Relaxed structures from a DFT study of interstitial H at the coincidence interface of B20 CoSi(001) with Ta-terminated WC-type TaN(0001)

They can include metastable forms and reference structures, such as a clean host or a free molecule. Learned potentials proposed many of the starting structures, and made any amorphous part.

A periodic cell (Co80HN63Si80Ta84), relaxed in r2SCAN with the first 74 atoms held:
308
Lattice="8.7644 0 0 -4.3822 17.5288 0 -0.3116 -1.0505 22.454" pbc="T T T"
Co 3.882 3.992 0.503
Co -0.502 4.121 0.508
Co 3.947 8.681 0.545
Co -0.561 8.758 0.528
Si 7.466 1.862 0.631
Si 3.067 6.29 0.577
Si -1.336 6.476 0.585
Si 2.982 1.716 0.663
Si 3.086 10.933 0.671
Si -1.466 11.014 0.71
Co -0.606 13.179 0.732
Co -0.593 17.106 0.742
Co 4.016 17.264 0.721
Co 4.055 13.082 0.756
Si 3.081 15.164 0.82
Si 1.692 13.062 0.906
Si -1.637 15.138 0.925
Si 1.684 17.248 0.906
Si 1.688 8.6 0.998
Si 1.69 4.043 1.128
Si 6.053 4.155 1.085
Co 0.833 6.434 1.306
Co 5.19 6.435 1.349
Si 6.054 8.641 1.275
Co 0.816 10.894 1.315
Co 5.2 1.917 1.366
Co 0.803 1.946 1.489
Co 0.853 15.151 1.524
Si -2.711 17.23 1.525
Co 5.17 10.843 1.577
Si -2.705 12.961 1.594
Co -3.662 15.147 1.78
N -0.018 4.941 19.437
N -0.019 -0.039 19.543
N 2.909 -0.026 19.532
N 5.828 0.007 19.532
N 7.292 2.448 19.5
N 1.429 2.474 19.473
N 4.379 2.505 19.486
N 2.913 4.954 19.464
N 5.825 4.983 19.461
N -1.473 7.415 19.494
N 1.437 7.44 19.463
N 4.38 7.473 19.518
N 0.001 9.927 19.483
N 2.921 9.933 19.542
N -2.922 9.959 19.544
N -1.463 12.439 19.6
N 1.44 12.474 19.552
N 4.381 12.469 19.633
N -2.93 14.991 19.624
N 0.008 15.025 19.561
N 2.909 14.967 19.618
Ta -1.467 4.138 20.834
Ta 2.89 1.722 20.862
Ta 2.886 6.648 20.875
Ta -1.422 9.074 20.869
Ta 4.372 -0.806 21.004
Ta 7.263 -0.847 20.96
Ta 0.023 1.628 21.005
Ta 5.803 1.726 21.044
Ta 1.437 4.118 21.017
Ta 4.364 4.226 20.956
Ta 0.008 6.552 20.969
Ta 5.821 6.644 21.05
Ta 1.441 9.048 21.025
Ta 4.381 9.159 21.033
Ta 0.008 11.543 21.02
Ta 2.894 11.606 20.99
Ta -1.439 14.159 20.99
Ta 1.46 -0.855 21.132
Ta 1.414 14.095 21.057
Ta -2.907 11.592 21.153
Ta 4.412 14.145 21.185
Co -1.409 5.437 2.614
Co 2.985 5.399 2.644
Co 7.332 0.998 2.733
Si 3.878 3.241 2.73
Si -0.54 3.277 2.732
Si -0.501 7.732 2.704
Si 3.85 7.709 2.712
Co 2.94 9.847 2.702
Co -1.395 9.897 2.742
Co 3.013 1.016 2.821
Si -0.475 12.112 2.865
Si 3.818 12.089 2.907
Co 2.931 14.17 2.883
Si -0.492 16.397 2.945
Co -1.395 14.218 2.981
Si 3.791 16.443 2.966
Si 0.839 5.486 3.455
Si 5.231 5.483 3.472
Si 0.831 9.907 3.522
Si 0.821 1.085 3.638
Si 5.234 1.061 3.583
Co 1.729 3.225 3.599
Co 6.102 3.22 3.577
Co 1.716 7.653 3.568
Co 6.11 7.653 3.568
Si 5.22 9.888 3.621
Si 0.84 14.237 3.71
Co -2.663 12.021 3.781
Co 1.699 12.017 3.77
Si -3.564 14.246 3.824
Co -2.666 16.38 3.828
Co 1.704 16.363 3.805
Co -0.489 4.176 4.833
Co 3.92 4.168 4.837
Si -1.352 6.32 4.869
Si 3.026 6.314 4.856
Co -0.493 8.572 4.866
Co 3.895 8.557 4.875
Co 3.912 -0.209 5.042
Co 8.27 -0.207 5.042
Si 3.025 1.925 4.978
Si 7.399 1.928 4.97
Si -1.345 10.702 5.033
Si 3.017 10.688 5.022
Co -0.486 12.931 5.077
Co 3.88 12.919 5.074
Si 3.009 15.069 5.147
Si -1.356 15.08 5.162
Si 1.638 4.137 5.684
Si 6.054 4.119 5.702
Co 0.764 6.372 5.722
Co 5.176 6.378 5.727
Si 1.644 8.518 5.716
Co 0.767 1.99 5.83
Co 5.189 1.974 5.827
Si 6.048 8.512 5.752
Si 6.036 -0.27 5.903
Si 1.63 -0.249 5.905
Co 0.767 10.743 5.887
Co 5.152 10.75 5.908
Si -2.729 12.88 5.947
Si 1.649 12.876 5.928
Co -3.62 15.136 6.022
Co 0.78 15.12 6.001
Si 3.857 3.308 7.047
Co -1.406 5.442 7.002
Co 2.963 5.447 6.967
Co 2.955 1.086 7.14
Co 7.354 1.084 7.142
Si -0.567 7.663 7.139
Si 3.857 7.685 7.081
Co -1.431 9.803 7.141
Co 2.94 9.807 7.127
Si -0.544 3.318 7.167
Si -0.55 12.047 7.317
Si 3.834 12.045 7.327
Co -1.438 14.209 7.295
Co 2.951 14.199 7.28
Si -0.541 16.46 7.297
Si 3.834 16.477 7.37
Si 5.256 5.517 7.831
Co 1.692 3.306 7.9
Si 0.78 5.486 7.864
Co 1.661 7.617 7.887
Si 0.772 1.187 8.033
Si 5.233 1.16 8
Co 6.134 3.254 7.998
Co 6.103 7.595 8.012
Si 0.777 9.839 7.982
Si 5.235 9.864 8.016
Co 1.68 11.968 8.143
Si 0.824 14.261 8.137
Co -2.673 11.993 8.192
Si -3.586 14.286 8.152
Co 1.725 16.418 8.184
Co -2.697 16.472 8.158
Co 3.953 4.236 9.066
Si 3.006 6.337 9.196
Co 3.885 8.554 9.211
Si 3.009 2.059 9.324
Co -0.559 8.535 9.348
Co 3.883 -0.086 9.351
Co -0.533 4.264 9.358
Co 8.238 -0.044 9.549
Co -0.516 12.974 9.486
Co 3.848 12.97 9.501
Si 3.001 10.64 9.592
Si -1.382 15.204 9.618
Si -1.382 10.723 9.755
Si 2.984 15.132 9.837
Si 7.372 2.135 9.919
Si 1.93 4.288 9.928
Si -1.391 6.365 9.863
Si 5.986 4.31 10.034
Si 1.665 8.422 9.956
Co 5.04 2.185 10.131
Co 0.917 6.297 10.079
Co 4.992 6.377 10.081
Si 5.964 8.44 10.146
Si 5.977 -0.043 10.209
Si 1.715 0.076 10.176
Co 0.903 2.28 10.156
Si 1.615 12.81 10.242
Co 0.812 10.537 10.26
Co 5.167 10.667 10.286
Si -2.761 12.995 10.251
Co 0.735 15.206 10.314
Co -3.544 15.288 10.331
H 2.886 8.355 11.511
Ta 4.349 4.136 12.12
Ta 2.904 1.585 12.159
Ta 7.322 4.048 12.241
Ta 2.915 6.541 12.163
Ta -1.433 9.235 12.222
Ta 2.932 11.632 12.244
Ta -1.448 14.169 12.244
Ta -0.02 1.512 12.275
Ta 5.849 1.585 12.332
Ta 1.391 4.123 12.305
Ta -0.042 6.648 12.277
Ta 5.883 6.638 12.288
Ta 4.399 9.168 12.282
Ta 0.012 11.741 12.313
Ta 4.358 14.076 12.331
Ta 2.932 16.565 12.278
Ta -0.006 16.675 12.287
Ta 1.467 9.218 12.385
Ta -2.925 11.672 12.446
Ta 1.489 14.17 12.417
Ta -2.961 16.59 12.44
N 1.446 2.414 13.705
N 4.364 2.445 13.681
N 5.832 4.938 13.678
N -0.032 4.981 13.74
N 2.91 4.962 13.674
N -1.467 7.508 13.734
N 1.452 7.467 13.722
N 4.386 7.46 13.715
N -0.01 -0.097 13.825
N 2.909 -0.059 13.77
N 5.833 -0.086 13.774
N 7.307 2.438 13.755
N -0.006 10.016 13.763
N 2.94 9.984 13.778
N 5.843 9.964 13.77
N -1.457 12.502 13.818
N 1.461 12.467 13.809
N 4.389 12.457 13.848
N -2.927 14.929 13.812
N -0.009 14.986 13.784
N 2.937 14.953 13.839
Ta 2.911 1.618 15.147
Ta 1.447 4.119 15.146
Ta 4.371 4.119 15.112
Ta 7.29 4.12 15.148
Ta 2.916 6.629 15.131
Ta -0.01 1.609 15.186
Ta 5.831 1.612 15.182
Ta -0.009 6.638 15.16
Ta 5.835 6.629 15.155
Ta -1.462 9.141 15.179
Ta 1.459 9.136 15.201
Ta 4.382 9.129 15.193
Ta -0.001 11.648 15.227
Ta 2.922 11.64 15.229
Ta -1.461 14.143 15.235
Ta -2.926 16.632 15.25
Ta -0.009 16.644 15.21
Ta 2.914 16.635 15.226
Ta -2.919 11.64 15.263
Ta 1.458 14.139 15.257
Ta 4.381 14.132 15.265
N 7.292 2.448 16.616
N 1.449 2.455 16.606
N 4.37 2.461 16.598
N -0.008 4.956 16.592
N 2.912 4.957 16.578
N 5.826 4.959 16.585
N -1.472 7.46 16.608
N 1.455 7.46 16.605
N 4.375 7.462 16.609
N -0.002 9.968 16.643
N -0.009 -0.056 16.67
N 2.913 -0.049 16.652
N 5.833 -0.049 16.655
N 2.922 9.967 16.654
N 5.836 9.965 16.66
N -1.465 12.475 16.696
N 1.46 12.47 16.686
N 4.379 12.471 16.711
N -2.927 14.968 16.71
N -0.008 14.979 16.686
N 2.921 14.97 16.704
Ta 2.91 1.629 18.047
Ta -1.477 4.125 18.024
Ta 1.449 4.128 18.045
Ta 4.37 4.135 18.033
Ta -0.011 6.621 18.045
Ta 2.913 6.625 18.033
Ta -0.015 1.62 18.078
Ta 5.829 1.631 18.08
Ta 5.829 6.63 18.062
Ta -1.469 9.123 18.065
Ta 1.458 9.127 18.085
Ta 4.379 9.132 18.1
Ta -0.004 11.633 18.118
Ta 2.919 11.633 18.13
Ta -1.465 14.143 18.148
Ta 1.455 14.145 18.145
Ta -2.932 16.649 18.146
Ta 2.911 16.649 18.119
Ta -0.009 16.661 18.11
Ta -2.927 11.637 18.163
Ta 4.377 14.14 18.187

A slab (Co80HN63Si80Ta84, net moment 0.5 μB), relaxed in r2SCAN with the first 74 atoms held:
308
Lattice="8.7644 0 0 -4.3822 17.5288 0 0 0 33.45" pbc="T T F"
N 7.292 2.448 13.733
N 1.429 2.474 13.706
N 4.379 2.505 13.719
N -0.018 4.941 13.67
N 2.913 4.954 13.697
N 5.825 4.983 13.695
N -1.473 7.415 13.727
N 1.437 7.44 13.696
N 0.001 9.927 13.716
N 5.828 0.007 13.765
N 4.38 7.473 13.751
N 2.921 9.933 13.775
N 5.842 9.959 13.778
N -1.463 12.439 13.833
N 1.44 12.474 13.785
N 0.008 15.025 13.794
N -1.473 17.503 13.765
N 4.363 17.49 13.776
N 4.381 12.469 13.867
N -2.93 14.991 13.857
N 2.909 14.967 13.851
Ta 2.89 1.722 15.095
Ta 7.297 4.138 15.067
Ta 2.886 6.648 15.109
Ta -1.422 9.074 15.103
Ta 0.023 1.628 15.238
Ta 1.437 4.118 15.25
Ta 4.364 4.226 15.189
Ta 0.008 6.552 15.202
Ta 2.894 11.606 15.223
Ta -1.439 14.159 15.224
Ta -0.01 16.723 15.237
Ta 2.881 16.682 15.194
Ta 5.803 1.726 15.277
Ta 5.821 6.644 15.283
Ta 1.441 9.048 15.258
Ta 4.381 9.159 15.267
Ta 0.008 11.543 15.253
Ta 1.414 14.095 15.29
Ta 5.857 11.592 15.386
Ta 4.412 14.145 15.418
Ta -2.922 16.674 15.365
Co 3.571 2.941 17.19
Co 7.95 3.071 17.195
Co 3.635 7.631 17.232
Co -0.873 7.708 17.216
Si 7.155 0.812 17.318
Si 2.756 5.24 17.264
Si 7.116 5.425 17.272
Si 2.671 0.666 17.35
Si 2.774 9.882 17.358
Si -1.777 9.964 17.398
Co 3.743 12.031 17.443
Co -0.918 12.128 17.419
Co -0.904 16.055 17.429
Co 3.705 16.214 17.409
Si 2.769 14.113 17.507
Si 1.381 12.011 17.594
Si -1.949 14.087 17.613
Si 1.373 16.198 17.593
Si 1.377 7.549 17.685
Si 1.378 2.992 17.815
Si 5.741 3.105 17.772
Co 0.522 5.383 17.993
Co 4.878 5.384 18.036
Si 5.742 7.591 17.963
Co 0.504 9.844 18.002
Co 4.888 0.867 18.053
Co 0.491 0.895 18.177
Co 0.541 14.1 18.211
Si -3.023 16.18 18.212
Co 4.858 9.792 18.264
Si 5.747 11.91 18.281
Co 4.791 14.097 18.467
H 2.911 3.276 5.428
Ta -0.02 1.598 6.525
Ta 2.911 1.607 6.517
Ta 5.843 1.598 6.524
Ta 1.452 4.12 6.494
Ta 4.37 4.12 6.495
Ta 7.293 4.12 6.505
Ta -0.007 6.632 6.505
Ta 5.829 6.633 6.507
Ta 2.912 6.654 6.508
Ta -1.471 9.151 6.52
Ta 1.45 9.154 6.527
Ta 4.375 9.154 6.532
Ta -0.009 11.652 6.555
Ta 2.914 11.651 6.556
Ta 5.833 11.652 6.561
Ta -1.471 14.14 6.568
Ta 1.45 14.141 6.563
Ta 4.375 14.14 6.569
Ta -2.928 16.637 6.555
Ta -0.014 16.638 6.551
Ta 2.912 16.625 6.551
N 1.449 2.449 7.98
N 4.372 2.449 7.98
N 7.293 2.447 7.986
N -0.015 4.963 7.964
N 2.911 4.963 7.966
N 5.836 4.964 7.966
N -1.471 7.473 7.979
N 1.45 7.474 7.981
N 4.374 7.475 7.985
N -0.01 9.979 8.008
N 2.913 9.981 8.012
N 5.833 9.981 8.013
N -1.471 12.478 8.038
N 1.452 12.477 8.035
N 4.375 12.478 8.042
N -2.932 14.971 8.042
N -0.011 14.971 8.036
N 2.914 14.969 8.04
N -1.472 17.466 8.011
N 1.451 17.469 8.015
N 4.372 17.468 8.017
Ta -0.01 1.618 9.412
Ta 2.91 1.619 9.404
Ta 5.831 1.619 9.411
Ta 1.449 4.127 9.383
Ta 4.371 4.128 9.383
Ta 7.293 4.126 9.385
Ta -0.011 6.635 9.389
Ta 2.912 6.635 9.392
Ta 5.832 6.637 9.394
Ta -1.47 9.141 9.414
Ta 1.452 9.142 9.416
Ta 4.373 9.143 9.424
Ta -0.009 11.644 9.447
Ta -2.932 16.642 9.449
Ta -0.01 16.643 9.441
Ta 2.912 16.642 9.446
Ta 2.914 11.645 9.453
Ta 5.834 11.645 9.459
Ta -1.471 14.143 9.465
Ta 1.452 14.143 9.46
Ta 4.374 14.143 9.473
N 7.291 2.449 10.85
N 1.446 2.458 10.847
N 4.373 2.459 10.847
N -0.007 4.959 10.829
N 2.908 4.96 10.831
N 5.829 4.967 10.833
N -1.474 7.462 10.846
N 1.449 7.469 10.844
N 4.376 7.471 10.854
N -0.005 9.97 10.874
N 2.915 9.971 10.885
N 5.831 9.977 10.888
N -1.473 12.474 10.919
N 1.454 12.477 10.909
N 4.378 12.478 10.93
N -2.933 14.976 10.931
N -0.009 14.978 10.914
N 2.916 14.971 10.923
N -1.475 17.476 10.885
N 1.45 17.482 10.886
N 4.374 17.475 10.893
Ta -0.015 1.62 12.31
Ta 2.909 1.628 12.286
Ta 5.83 1.631 12.315
Ta 1.448 4.129 12.282
Ta 4.371 4.137 12.278
Ta 7.288 4.126 12.259
Ta -0.012 6.624 12.279
Ta 2.912 6.63 12.274
Ta 5.829 6.634 12.3
Ta -1.472 9.127 12.297
Ta 1.456 9.131 12.315
Ta 4.377 9.137 12.333
Ta -0.007 11.636 12.345
Ta 2.91 16.648 12.346
Ta -0.01 16.66 12.341
Ta 2.917 11.637 12.357
Ta 5.835 11.64 12.387
Ta -1.467 14.144 12.376
Ta 1.453 14.145 12.37
Ta 4.375 14.142 12.411
Ta -2.934 16.648 12.371
Co 2.654 4.357 19.348
Co 7.028 4.379 19.321
Si 3.553 2.198 19.438
Si 7.911 2.226 19.433
Si 3.536 6.64 19.416
Si -0.827 6.657 19.399
Co -1.704 8.826 19.434
Co 2.613 8.777 19.385
Co 2.62 17.488 19.428
Si -0.799 11.05 19.538
Co -1.684 17.503 19.516
Si 3.517 11.028 19.581
Co 2.609 13.116 19.56
Si -0.813 15.351 19.624
Si 3.489 15.406 19.643
Co -1.705 13.165 19.66
Si 0.515 4.417 20.173
Si 4.903 4.428 20.193
Si 0.512 8.826 20.216
Si 0.512 0.044 20.337
Si 4.908 0.025 20.289
Co 1.41 2.175 20.325
Co 5.784 2.165 20.296
Co 1.396 6.552 20.296
Co 5.795 6.572 20.285
Si 4.909 8.812 20.31
Co 1.4 10.927 20.434
Si 0.521 13.18 20.377
Co 5.795 10.949 20.454
Si 4.9 13.184 20.494
Co -2.974 15.337 20.509
Co 1.391 15.304 20.483
Co 3.605 3.117 21.578
Co 7.964 3.119 21.563
Si 2.716 5.241 21.619
Si 7.094 5.246 21.611
Co -0.77 7.484 21.58
Co 3.587 7.478 21.588
Si 2.715 0.881 21.702
Si 7.08 0.88 21.69
Si -1.645 9.624 21.704
Si 2.712 9.599 21.712
Co -0.768 11.862 21.735
Co 3.563 11.852 21.728
Co -0.77 16.271 21.731
Co 3.57 16.282 21.72
Si -1.659 14.021 21.821
Si 2.706 14.009 21.801
Si 1.337 3.064 22.448
Si 5.727 3.063 22.451
Co 0.469 5.301 22.49
Co 4.853 5.295 22.5
Si 1.354 7.43 22.465
Si 5.731 7.42 22.463
Co 0.463 0.926 22.565
Co 4.855 0.926 22.567
Co 0.472 9.66 22.578
Co 4.855 9.661 22.587
Si 1.346 11.801 22.585
Si 5.734 11.804 22.59
Si -3.055 16.218 22.582
Si 1.341 16.217 22.579
Co 0.478 14.058 22.672
Co 4.845 14.052 22.666
Co 2.652 4.368 23.777
Co 7.04 4.373 23.778
Co -1.726 8.722 23.815
Co 2.656 8.73 23.846
Co 2.656 0.002 23.862
Co 7.036 0.006 23.873
Si 3.545 2.248 23.882
Si 7.924 2.247 23.881
Si -0.828 6.596 23.875
Si 3.551 6.6 23.874
Co -1.724 13.124 23.927
Co 2.643 13.125 23.923
Si -0.827 10.972 23.962
Si 3.545 10.965 23.969
Si -0.844 15.384 23.98
Si 3.543 15.386 23.98
Si 0.52 0.068 24.746
Si 4.907 0.072 24.747
Co 1.411 2.214 24.707
Co 5.794 2.217 24.71
Si 0.53 4.433 24.676
Si 4.916 4.433 24.677
Co 1.415 6.57 24.698
Co 5.798 6.574 24.701
Si 0.538 8.794 24.725
Si 4.921 8.793 24.731
Co 5.806 10.934 24.774
Co 1.409 10.951 24.791
Si 0.529 13.187 24.807
Si 4.91 13.183 24.796
Co 1.415 15.348 24.794
Co -2.975 15.359 24.795
Co 3.551 3.151 25.977
Co 7.933 3.15 25.978
Co -0.827 7.502 25.987
Co 3.558 7.495 25.993
Co -0.832 11.876 26.069
Co 3.553 11.88 26.066
Co -0.83 16.305 26.055
Co 3.544 16.301 26.062
Si 2.675 0.93 26.285
Si 7.057 0.928 26.284
Si 2.676 5.28 26.252
Si 7.058 5.28 26.252
Si -1.701 9.632 26.312
Si 2.685 9.63 26.298
Si -1.698 14.047 26.328
Si 2.679 14.043 26.341
Co 0.489 5.334 26.817
Co 4.872 5.333 26.818
Co 0.488 0.984 26.857
Co 4.871 0.987 26.858
Si 1.312 3.145 26.867
Si 5.694 3.146 26.87
Si 1.319 7.486 26.881
Si 5.699 7.486 26.889
Co 0.494 9.694 26.872
Co 4.877 9.688 26.883
Si 1.319 11.889 26.948
Si 5.69 11.873 26.947
Co 0.489 14.11 26.917
Co 4.876 14.11 26.911
Si -3.071 16.304 26.932
Si 1.308 16.302 26.941

A slab (Co80HN63Si80Ta84, net moment 0.5 μB), relaxed in r2SCAN with the first 74 atoms held:
308
Lattice="8.7644 0 0 -4.3822 17.5288 0 0 0 33.45" pbc="T T F"
N 7.292 2.448 13.733
N 1.429 2.474 13.706
N 4.379 2.505 13.719
N -0.018 4.941 13.67
N 2.913 4.954 13.697
N 5.825 4.983 13.695
N -1.473 7.415 13.727
N 1.437 7.44 13.696
N 0.001 9.927 13.716
N 5.828 0.007 13.765
N 4.38 7.473 13.751
N 2.921 9.933 13.775
N 5.842 9.959 13.778
N -1.463 12.439 13.833
N 1.44 12.474 13.785
N 0.008 15.025 13.794
N -1.473 17.503 13.765
N 4.363 17.49 13.776
N 4.381 12.469 13.867
N -2.93 14.991 13.857
N 2.909 14.967 13.851
Ta 2.89 1.722 15.095
Ta 7.297 4.138 15.067
Ta 2.886 6.648 15.109
Ta -1.422 9.074 15.103
Ta 0.023 1.628 15.238
Ta 1.437 4.118 15.25
Ta 4.364 4.226 15.189
Ta 0.008 6.552 15.202
Ta 2.894 11.606 15.223
Ta -1.439 14.159 15.224
Ta -0.01 16.723 15.237
Ta 2.881 16.682 15.194
Ta 5.803 1.726 15.277
Ta 5.821 6.644 15.283
Ta 1.441 9.048 15.258
Ta 4.381 9.159 15.267
Ta 0.008 11.543 15.253
Ta 1.414 14.095 15.29
Ta 5.857 11.592 15.386
Ta 4.412 14.145 15.418
Ta -2.922 16.674 15.365
Co 3.571 2.941 17.19
Co 7.95 3.071 17.195
Co 3.635 7.631 17.232
Co -0.873 7.708 17.216
Si 7.155 0.812 17.318
Si 2.756 5.24 17.264
Si 7.116 5.425 17.272
Si 2.671 0.666 17.35
Si 2.774 9.882 17.358
Si -1.777 9.964 17.398
Co 3.743 12.031 17.443
Co -0.918 12.128 17.419
Co -0.904 16.055 17.429
Co 3.705 16.214 17.409
Si 2.769 14.113 17.507
Si 1.381 12.011 17.594
Si -1.949 14.087 17.613
Si 1.373 16.198 17.593
Si 1.377 7.549 17.685
Si 1.378 2.992 17.815
Si 5.741 3.105 17.772
Co 0.522 5.383 17.993
Co 4.878 5.384 18.036
Si 5.742 7.591 17.963
Co 0.504 9.844 18.002
Co 4.888 0.867 18.053
Co 0.491 0.895 18.177
Co 0.541 14.1 18.211
Si -3.023 16.18 18.212
Co 4.858 9.792 18.264
Si 5.747 11.91 18.281
Co 4.791 14.097 18.467
H -0.009 14.96 5.453
Ta -0.011 1.609 6.519
Ta 2.913 1.609 6.52
Ta 5.83 1.609 6.521
Ta 1.451 4.124 6.498
Ta 4.372 4.124 6.501
Ta 7.292 4.124 6.498
Ta -0.01 6.636 6.506
Ta 2.913 6.639 6.507
Ta 5.831 6.639 6.508
Ta -1.47 9.146 6.528
Ta 1.451 9.146 6.527
Ta 4.373 9.147 6.527
Ta -0.01 16.662 6.549
Ta -0.009 11.638 6.556
Ta 2.912 11.648 6.556
Ta 5.835 11.648 6.559
Ta -1.493 14.127 6.567
Ta 1.474 14.127 6.565
Ta 4.373 14.14 6.571
Ta -2.938 16.639 6.552
Ta 2.918 16.64 6.55
N 1.448 2.451 7.983
N 4.372 2.451 7.984
N 7.295 2.451 7.983
N -0.011 4.962 7.969
N 2.911 4.963 7.97
N 5.832 4.964 7.971
N -1.471 7.472 7.983
N 1.451 7.473 7.982
N 4.373 7.473 7.985
N -0.009 9.978 8.009
N 2.914 9.976 8.012
N 5.833 9.977 8.014
N -1.474 12.473 8.035
N 1.456 12.472 8.032
N 4.374 12.477 8.041
N -2.935 14.97 8.038
N -0.01 14.972 8.023
N 2.917 14.97 8.036
N -1.474 17.476 8.011
N 1.453 17.476 8.01
N 4.372 17.469 8.014
Ta -0.011 1.619 9.41
Ta 2.91 1.621 9.408
Ta 5.832 1.62 9.411
Ta 1.45 4.127 9.386
Ta 4.371 4.128 9.387
Ta 7.293 4.127 9.384
Ta -0.01 6.635 9.39
Ta 2.912 6.636 9.392
Ta 5.832 6.636 9.395
Ta -1.471 9.141 9.416
Ta 1.453 9.141 9.417
Ta 4.373 9.142 9.423
Ta -0.009 11.645 9.447
Ta -2.931 16.642 9.448
Ta -0.01 16.644 9.438
Ta 2.911 16.642 9.445
Ta 2.915 11.643 9.454
Ta 5.833 11.644 9.459
Ta -1.47 14.144 9.461
Ta 1.452 14.144 9.457
Ta 4.374 14.142 9.474
N 7.291 2.449 10.848
N 1.445 2.458 10.848
N 4.374 2.459 10.849
N -0.008 4.959 10.83
N 2.909 4.96 10.833
N 5.829 4.967 10.834
N -1.474 7.462 10.848
N 1.449 7.468 10.845
N 4.375 7.471 10.855
N -0.004 9.97 10.873
N 2.915 9.971 10.885
N 5.831 9.977 10.888
N -1.473 12.475 10.917
N 1.453 12.477 10.908
N 4.378 12.477 10.93
N -2.933 14.976 10.929
N -0.009 14.978 10.91
N 2.915 14.972 10.921
N -1.475 17.475 10.884
N 1.45 17.483 10.884
N 4.374 17.475 10.89
Ta -0.015 1.619 12.309
Ta 2.909 1.627 12.287
Ta 5.83 1.63 12.315
Ta 1.448 4.129 12.284
Ta 4.371 4.137 12.279
Ta 7.288 4.126 12.26
Ta -0.012 6.624 12.28
Ta 2.912 6.63 12.274
Ta 5.829 6.634 12.301
Ta -1.472 9.128 12.297
Ta 1.455 9.131 12.316
Ta 4.377 9.137 12.333
Ta -0.007 11.636 12.345
Ta 2.91 16.648 12.345
Ta -0.01 16.66 12.34
Ta 2.917 11.637 12.357
Ta 5.835 11.64 12.387
Ta -1.467 14.144 12.375
Ta 1.453 14.145 12.37
Ta 4.375 14.142 12.411
Ta -2.934 16.648 12.371
Co 2.654 4.357 19.347
Co 7.028 4.379 19.321
Si 3.553 2.198 19.438
Si 7.912 2.226 19.433
Si 3.536 6.64 19.416
Si -0.827 6.657 19.399
Co -1.704 8.826 19.434
Co 2.613 8.778 19.385
Co 2.62 17.488 19.428
Si -0.799 11.05 19.538
Co -1.684 17.503 19.516
Si 3.517 11.029 19.581
Co 2.608 13.116 19.56
Si -0.813 15.351 19.624
Si 3.49 15.407 19.643
Co -1.705 13.164 19.661
Si 0.515 4.417 20.173
Si 4.902 4.428 20.193
Si 0.512 8.826 20.217
Si 0.512 0.044 20.337
Si 4.908 0.025 20.29
Co 1.41 2.176 20.325
Co 5.784 2.165 20.296
Co 1.397 6.553 20.296
Co 5.795 6.572 20.285
Si 4.909 8.812 20.31
Co 1.4 10.926 20.434
Si 0.521 13.18 20.378
Co 5.795 10.949 20.454
Si 4.9 13.184 20.494
Co -2.973 15.337 20.509
Co 1.391 15.305 20.482
Co 3.605 3.117 21.577
Co 7.964 3.119 21.562
Si 2.716 5.241 21.618
Si 7.094 5.247 21.611
Co -0.771 7.484 21.579
Co 3.587 7.477 21.588
Si 2.715 0.881 21.702
Si 7.08 0.88 21.69
Si -1.645 9.623 21.704
Si 2.712 9.6 21.712
Co -0.768 11.861 21.734
Co 3.563 11.852 21.728
Co -0.77 16.271 21.731
Co 3.57 16.283 21.72
Si -1.658 14.021 21.822
Si 2.706 14.009 21.801
Si 1.337 3.065 22.448
Si 5.727 3.064 22.451
Co 0.469 5.3 22.49
Co 4.853 5.295 22.5
Si 1.354 7.43 22.464
Si 5.731 7.421 22.463
Co 0.463 0.926 22.565
Co 4.855 0.927 22.567
Co 0.472 9.661 22.577
Co 4.855 9.661 22.587
Si 1.346 11.802 22.585
Si 5.734 11.804 22.59
Si -3.055 16.218 22.582
Si 1.341 16.218 22.579
Co 0.479 14.059 22.671
Co 4.844 14.053 22.665
Co 2.652 4.368 23.777
Co 7.04 4.373 23.778
Co -1.725 8.723 23.816
Co 2.655 8.73 23.845
Co 2.656 0.002 23.862
Co 7.036 0.006 23.873
Si 3.545 2.248 23.881
Si 7.924 2.248 23.88
Si -0.829 6.597 23.874
Si 3.55 6.6 23.874
Co -1.725 13.124 23.927
Co 2.643 13.125 23.923
Si -0.828 10.973 23.962
Si 3.545 10.965 23.969
Si -0.843 15.383 23.98
Si 3.542 15.386 23.979
Si 0.52 0.068 24.746
Si 4.907 0.072 24.747
Co 1.411 2.215 24.707
Co 5.794 2.217 24.71
Si 0.53 4.434 24.676
Si 4.916 4.434 24.677
Co 1.415 6.571 24.698
Co 5.798 6.574 24.7
Si 0.537 8.794 24.725
Si 4.921 8.793 24.73
Co 5.805 10.935 24.774
Co 1.409 10.952 24.791
Si 0.528 13.188 24.806
Si 4.91 13.184 24.796
Co 1.415 15.348 24.794
Co -2.976 15.36 24.795
Co 3.551 3.151 25.977
Co 7.933 3.151 25.978
Co -0.827 7.501 25.987
Co 3.558 7.496 25.992
Co -0.832 11.876 26.069
Co 3.553 11.88 26.066
Co -0.83 16.305 26.055
Co 3.544 16.301 26.062
Si 2.675 0.93 26.284
Si 7.057 0.928 26.284
Si 2.676 5.28 26.251
Si 7.058 5.28 26.251
Si -1.7 9.632 26.31
Si 2.685 9.631 26.298
Si -1.698 14.047 26.327
Si 2.679 14.043 26.341
Co 0.489 5.334 26.817
Co 4.872 5.333 26.818
Co 0.488 0.985 26.856
Co 4.871 0.987 26.858
Si 1.312 3.146 26.866
Si 5.694 3.147 26.87
Si 1.319 7.486 26.881
Si 5.699 7.486 26.888
Co 0.494 9.694 26.872
Co 4.878 9.689 26.882
Si 1.319 11.89 26.947
Si 5.69 11.874 26.946
Co 0.489 14.111 26.916
Co 4.876 14.111 26.91
Si -3.071 16.305 26.932
Si 1.308 16.302 26.941
